Relaxed point defects in Tl2Ca3Cl8 (R-3m)

Each is one defect in a periodic cell, named by the atoms that it adds and removes. Nearby atoms may have rearranged, and its site needn't be the most stable one. Unless it was free, the lattice is the bulk crystal's, which may come from another functional.

Tl in place of one Cl atom (Ca12Cl31Tl9, charge -2, atomic moments summing to 0.7 μB), relaxed in r2SCAN:
52
Lattice="-8.197 -4.7326 7.3192 0 9.4651 7.3192 -8.197 4.7326 -7.3192" pbc="T T T"
Tl -8.202 4.889 -3.974
Cl -8.191 2.569 -1.714
Cl -12.382 2.369 -1.596
Cl -3.98 2.357 -1.62
Cl -10.084 5.88 -1.56
Cl -6.278 5.892 -1.572
Cl -8.2 9.437 -1.449
Ca -10.275 3.529 -0.183
Ca -6.086 3.523 -0.216
Ca -8.187 7.063 0.041
Cl -10.445 1.197 1.25
Cl -5.946 1.181 1.204
Cl -12.277 4.634 1.315
Cl -4.09 4.624 1.291
Cl -14.128 1.343 1.51
Cl -2.254 1.319 1.48
Cl -10.119 8.404 1.483
Cl -6.282 8.433 1.491
Cl -8.217 11.65 1.557
Tl -8.147 4.186 2.297
Tl -8.178 0.976 3.359
Tl -10.402 5.974 3.43
Tl -5.914 6.022 3.418
Tl -11.834 2.626 3.802
Tl -4.65 2.639 3.758
Tl -8.217 9.373 3.889
Cl -8.175 -2.13 5.781
Cl -2.128 8.122 5.753
Cl -14.282 8.161 5.782
Cl -6.062 8.149 5.901
Cl -10.347 8.155 5.92
Cl -10.08 1.226 5.96
Cl -6.308 1.24 5.985
Cl -12.228 4.837 6.047
Cl -4.202 4.826 6.041
Cl -8.215 4.846 6.134
Ca -3.991 9.436 7.152
Ca -12.397 9.452 7.178
Ca -10.203 -1.168 7.265
Ca -6.166 -1.151 7.28
Ca -14.37 5.939 7.296
Ca -2.05 5.912 7.29
Ca -8.206 2.438 7.569
Ca -10.277 5.981 7.614
Ca -6.146 5.983 7.605
Cl -8.197 -0.051 8.829
Cl -12.426 7.218 8.832
Cl -3.988 7.208 8.815
Cl -10.14 3.663 9.02
Cl -6.279 3.673 9.022
Cl -8.208 7.072 9.019
Tl -8.206 4.777 11.247

Tl in place of one Cl atom (Ca12Cl31Tl9, charge -4), relaxed in r2SCAN:
52
Lattice="-8.197 -4.7326 7.3192 0 9.4651 7.3192 -8.197 4.7326 -7.3192" pbc="T T T"
Tl -8.195 4.732 -3.928
Cl -12.34 2.336 -1.606
Cl -4.055 2.337 -1.602
Cl -8.196 2.514 -1.646
Cl -10.111 5.834 -1.649
Cl -6.278 5.836 -1.644
Cl -8.196 9.512 -1.604
Ca -10.2 3.572 -0.086
Ca -6.193 3.572 -0.082
Ca -8.197 7.04 -0.082
Cl -12.37 4.575 1.242
Cl -4.025 4.574 1.25
Cl -14.249 1.235 1.348
Cl -10.431 1.201 1.253
Cl -5.965 1.201 1.26
Cl -10.143 8.422 1.25
Cl -6.254 8.423 1.252
Cl -2.145 1.237 1.354
Cl -8.195 11.719 1.354
Tl -8.202 4.719 2.269
Tl -8.201 1.866 3.387
Tl -10.66 6.155 3.388
Tl -5.75 6.15 3.393
Tl -11.493 2.837 3.729
Tl -4.904 2.84 3.732
Tl -8.196 8.527 3.737
Cl -8.2 -2.086 5.645
Cl -14.095 8.132 5.646
Cl -2.3 8.136 5.647
Cl -10.086 1.272 6.114
Cl -6.311 1.269 6.108
Cl -12.136 4.823 6.117
Cl -4.255 4.825 6.119
Cl -10.244 8.095 6.122
Cl -6.151 8.097 6.13
Cl -8.194 4.73 6.336
Ca -10.212 -1.212 7.194
Ca -6.185 -1.215 7.189
Ca -14.35 5.955 7.195
Ca -2.041 5.958 7.195
Ca -12.336 9.442 7.191
Ca -4.057 9.445 7.197
Ca -8.195 2.347 7.729
Ca -10.258 5.918 7.734
Ca -6.132 5.919 7.737
Cl -8.195 -0.198 8.849
Cl -12.461 7.191 8.85
Cl -3.926 7.192 8.854
Cl -10.135 3.606 9.169
Cl -6.255 3.605 9.169
Cl -8.196 6.966 9.173
Tl -8.197 4.724 11.352

Tl in place of one Cl atom (Ca12Cl31Tl9, charge +3, atomic moments summing to 0.8 μB), loosely relaxed in r2SCAN:
52
Lattice="-8.197 -4.7326 7.3192 0 9.4651 7.3192 -8.197 4.7326 -7.3192" pbc="T T T"
Tl -8.187 4.669 -4.05
Cl -10.091 5.998 -1.749
Cl -6.327 5.804 -1.61
Cl -8.245 9.491 -1.631
Cl -8.298 2.433 -1.356
Cl -4.076 2.406 -1.341
Cl -12.256 2.341 -1.236
Ca -10.327 3.92 -0.153
Ca -8.196 7.179 -0.175
Ca -3.973 0.024 0.029
Ca -6.114 3.667 0.021
Ca -2.031 3.545 0.196
Ca -14.33 3.537 0.307
Cl -8.253 4.841 1.346
Cl -10.131 8.39 1.337
Cl -8.231 11.681 1.334
Cl -6.322 8.383 1.38
Cl -6.101 1.228 1.476
Cl -4.132 4.593 1.593
Cl -14.067 1.2 1.694
Cl -2.242 1.266 1.669
Cl -12.173 4.471 1.698
Tl -12.229 7.114 3.269
Tl -4.174 7.139 3.307
Tl -8.268 9.509 3.408
Tl -8.042 -0.083 3.994
Tl -4.251 2.433 3.972
Tl -12.22 2.317 4.18
Cl -14.336 8.101 5.564
Cl -12.288 4.938 5.708
Cl -4.169 4.946 5.702
Cl -2.271 8.235 5.698
Cl -6.124 8.266 5.877
Cl -10.018 1.053 5.958
Cl -8.22 4.693 5.983
Cl -10.356 8.331 5.963
Cl -8.124 -2.24 6.061
Cl -6.218 1.056 6.068
Ca -14.414 5.872 7.141
Ca -2.079 5.933 7.137
Ca -12.658 9.346 7.165
Ca -10.333 5.824 7.342
Tl -8.123 9.42 7.322
Ca -6.106 5.794 7.353
Ca -8.183 2.351 7.52
Cl -12.42 7.091 8.665
Cl -4.088 7.095 8.694
Cl -8.214 7.036 8.8
Cl -10.145 3.645 8.913
Cl -8.199 -0.002 8.976
Cl -6.313 3.673 8.991
Tl -8.331 4.828 11.289

Tl in place of one Cl atom (Ca12Cl31Tl9, charge +1, atomic moments summing to 0.3 μB), loosely relaxed in r2SCAN:
52
Lattice="-8.197 -4.7326 7.3192 0 9.4651 7.3192 -8.197 4.7326 -7.3192" pbc="T T T"
Tl -8.175 4.778 -3.99
Cl -8.153 2.682 -1.573
Cl -10.105 5.902 -1.586
Cl -6.265 5.922 -1.582
Cl -8.28 9.512 -1.514
Cl -12.226 2.324 -1.372
Cl -4.045 2.419 -1.415
Ca -10.222 3.69 -0.07
Ca -8.201 7.165 -0.082
Ca -6.208 10.614 -0.082
Ca -4.116 0.036 0.014
Ca -6.069 3.693 -0.025
Ca -14.302 3.524 0.087
Ca -2.014 3.526 0.13
Tl -8.685 0.279 0.317
Cl -8.186 4.809 1.394
Cl -6.003 1.392 1.524
Cl -10.119 8.375 1.474
Cl -6.317 8.378 1.476
Cl -8.214 11.671 1.474
Cl -14.1 1.23 1.561
Cl -2.246 1.247 1.591
Cl -12.213 4.494 1.562
Cl -4.064 4.621 1.559
Tl -12.325 7.054 3.328
Tl -4.137 7.121 3.453
Tl -8.238 0.022 3.716
Tl -8.205 9.468 3.716
Tl -12.093 2.248 3.885
Tl -4.155 2.443 3.943
Cl -12.36 4.828 5.737
Cl -10.502 8.085 5.746
Cl -14.264 8.161 5.731
Cl -4.149 4.931 5.821
Cl -6.045 8.222 5.838
Cl -2.247 8.226 5.822
Cl -8.168 -2.207 5.908
Cl -10.048 1.068 5.944
Cl -6.272 1.076 5.907
Cl -8.217 4.659 5.905
Ca -12.409 9.371 7.248
Ca -10.332 5.774 7.294
Ca -6.188 5.911 7.333
Ca -2.102 5.946 7.313
Ca -8.16 2.347 7.449
Cl -12.359 7.049 8.713
Cl -8.305 6.866 8.843
Cl -4.154 7.131 8.774
Cl -8.13 -0.039 8.875
Cl -10.133 3.575 8.878
Cl -6.302 3.686 8.909
Tl -8.292 4.741 11.262

Tl in place of one Cl atom (Ca12Cl31Tl9, charge -1, atomic moments summing to 0.4 μB), relaxed in r2SCAN:
52
Lattice="-8.197 -4.7326 7.3192 0 9.4651 7.3192 -8.197 4.7326 -7.3192" pbc="T T T"
Tl -8.2 4.918 -4.008
Cl -4.009 2.401 -1.556
Cl -8.18 2.71 -1.603
Cl -12.364 2.41 -1.547
Cl -10.099 5.941 -1.509
Cl -6.284 5.979 -1.514
Cl -8.213 9.562 -1.454
Ca -10.323 3.598 -0.167
Ca -6.033 3.634 -0.195
Ca -14.369 3.532 0.033
Ca -8.205 7.223 -0.026
Cl -6.1 1.315 1.247
Cl -10.316 1.271 1.262
Cl -4.053 4.649 1.369
Cl -12.289 4.659 1.387
Cl -10.114 8.454 1.501
Cl -6.315 8.484 1.501
Cl -8.215 11.723 1.548
Cl -14.053 1.316 1.569
Cl -2.342 1.297 1.558
Tl -8.097 3.575 2.826
Tl -10.296 5.917 3.303
Tl -5.879 6.042 3.332
Tl -8.207 0.282 3.5
Tl -11.897 2.547 3.838
Tl -4.518 2.543 3.839
Tl -8.223 9.554 3.919
Cl -10.342 8.199 5.835
Cl -2.175 8.249 5.835
Cl -14.271 8.277 5.847
Cl -8.177 -2.235 5.862
Cl -10.103 1.085 5.908
Cl -6.293 1.096 5.916
Cl -12.282 4.899 5.93
Cl -8.198 4.874 5.9
Cl -6.104 8.208 5.868
Cl -4.152 4.888 5.95
Ca -12.306 9.485 7.203
Ca -4.114 9.484 7.21
Ca -10.187 -1.223 7.343
Ca -14.353 6.019 7.294
Ca -2.073 6.003 7.31
Ca -8.204 2.414 7.4
Ca -10.283 5.975 7.458
Ca -6.145 5.977 7.484
Cl -8.192 -0.007 8.808
Cl -10.123 3.653 8.839
Cl -12.341 7.215 8.791
Cl -4.081 7.219 8.803
Cl -6.306 3.657 8.86
Cl -8.22 6.996 8.91
Tl -8.22 4.693 11.188

Tl in place of one Cl atom (Ca12Cl31Tl9, charge -3, atomic moments summing to 0.4 μB), relaxed in r2SCAN:
52
Lattice="-8.197 -4.7326 7.3192 0 9.4651 7.3192 -8.197 4.7326 -7.3192" pbc="T T T"
Tl -8.261 4.761 -3.952
Cl -3.899 2.249 -1.743
Cl -8.224 2.457 -1.672
Cl -6.265 5.849 -1.664
Cl -10.046 5.785 -1.575
Cl -12.305 2.395 -1.492
Cl -8.228 9.43 -1.486
Ca -6.031 3.449 -0.371
Ca -12.471 0.061 0.002
Ca -10.162 3.547 -0.01
Ca -8.161 6.997 -0.008
Ca -6.283 10.741 0.005
Cl -5.914 1.138 1.114
Cl -3.988 4.541 1.104
Cl -2.102 1.222 1.256
Cl -12.254 4.737 1.318
Cl -10.231 8.231 1.324
Cl -10.525 1.242 1.433
Cl -6.346 8.465 1.432
Cl -14.251 1.449 1.529
Cl -8.369 11.579 1.552
Tl -7.663 4.369 2.225
Tl -8.12 1.289 3.363
Tl -5.24 6.339 3.355
Tl -9.85 5.724 3.482
Tl -4.874 2.801 3.631
Tl -11.82 2.911 3.837
Tl -8.435 8.867 3.847
Cl -8.028 -2.011 5.637
Cl -2.226 7.954 5.652
Cl -10.06 1.26 5.929
Cl -6.102 8.094 5.903
Cl -14.359 8.271 5.872
Cl -6.324 1.368 6.068
Cl -4.342 4.791 6.066
Cl -12.325 4.938 6.126
Cl -10.446 8.223 6.121
Cl -8.32 4.811 6.262
Ca -10.116 -1.22 7.115
Ca -3.975 9.367 7.102
Ca -6.102 -1.053 7.274
Ca -2.132 5.796 7.274
Ca -6.229 5.974 7.643
Ca -8.277 2.425 7.657
Ca -10.383 6.008 7.699
Cl -8.225 -0.085 8.814
Cl -4.025 7.166 8.806
Cl -12.557 7.244 8.928
Cl -10.24 3.656 9.092
Cl -6.369 3.694 9.125
Cl -8.272 7.069 9.077
Tl -8.29 4.804 11.31

Tl in place of one Ca atom (Ca11Cl32Tl9, charge +1), relaxed in r2SCAN:
52
Lattice="-8.197 -4.7326 7.3192 0 9.4651 7.3192 -8.197 4.7326 -7.3192" pbc="T T T"
Tl -8.237 4.721 -3.876
Cl -12.296 2.26 -1.482
Cl -4.094 2.363 -1.47
Cl -8.199 2.524 -1.53
Cl -10.111 5.813 -1.513
Cl -6.3 5.831 -1.524
Cl -8.181 9.483 -1.453
Ca -4.096 0 -0.002
Ca -10.224 3.544 -0.024
Ca -6.136 3.54 -0.008
Ca -2.053 3.539 -0.006
Ca -8.196 7.097 -0.005
Ca -6.166 10.649 0.014
Cl -14.128 1.147 1.439
Cl -10.465 1.141 1.438
Cl -8.21 4.711 1.444
Cl -6.007 1.267 1.509
Cl -2.183 1.265 1.508
Cl -12.292 4.487 1.494
Cl -4.095 4.576 1.488
Cl -10.089 8.365 1.516
Cl -6.279 8.379 1.502
Cl -8.188 11.67 1.523
Tl -12.298 7.081 3.247
Tl -8.153 -0.005 3.442
Tl -4.096 7.073 3.446
Tl -4.095 2.395 3.868
Tl -8.149 9.474 3.868
Tl -12.293 2.389 4.061
Cl -8.188 -2.203 5.789
Cl -10.091 1.099 5.797
Cl -6.281 1.092 5.808
Cl -4.097 4.89 5.826
Cl -12.294 4.983 5.811
Cl -6.008 8.201 5.805
Cl -2.184 8.2 5.806
Cl -8.21 4.756 5.865
Cl -14.132 8.324 5.872
Cl -10.466 8.328 5.867
Ca -6.165 -1.179 7.294
Ca -8.2 2.37 7.316
Ca -10.226 5.925 7.33
Ca -6.138 5.928 7.32
Ca -2.055 5.926 7.321
Tl -12.299 9.467 7.312
Cl -8.18 -0.016 8.765
Cl -6.309 3.638 8.838
Cl -10.117 3.656 8.82
Cl -8.203 6.945 8.839
Cl -4.096 7.103 8.785
Cl -12.295 7.209 8.789
Tl -8.247 4.749 11.187
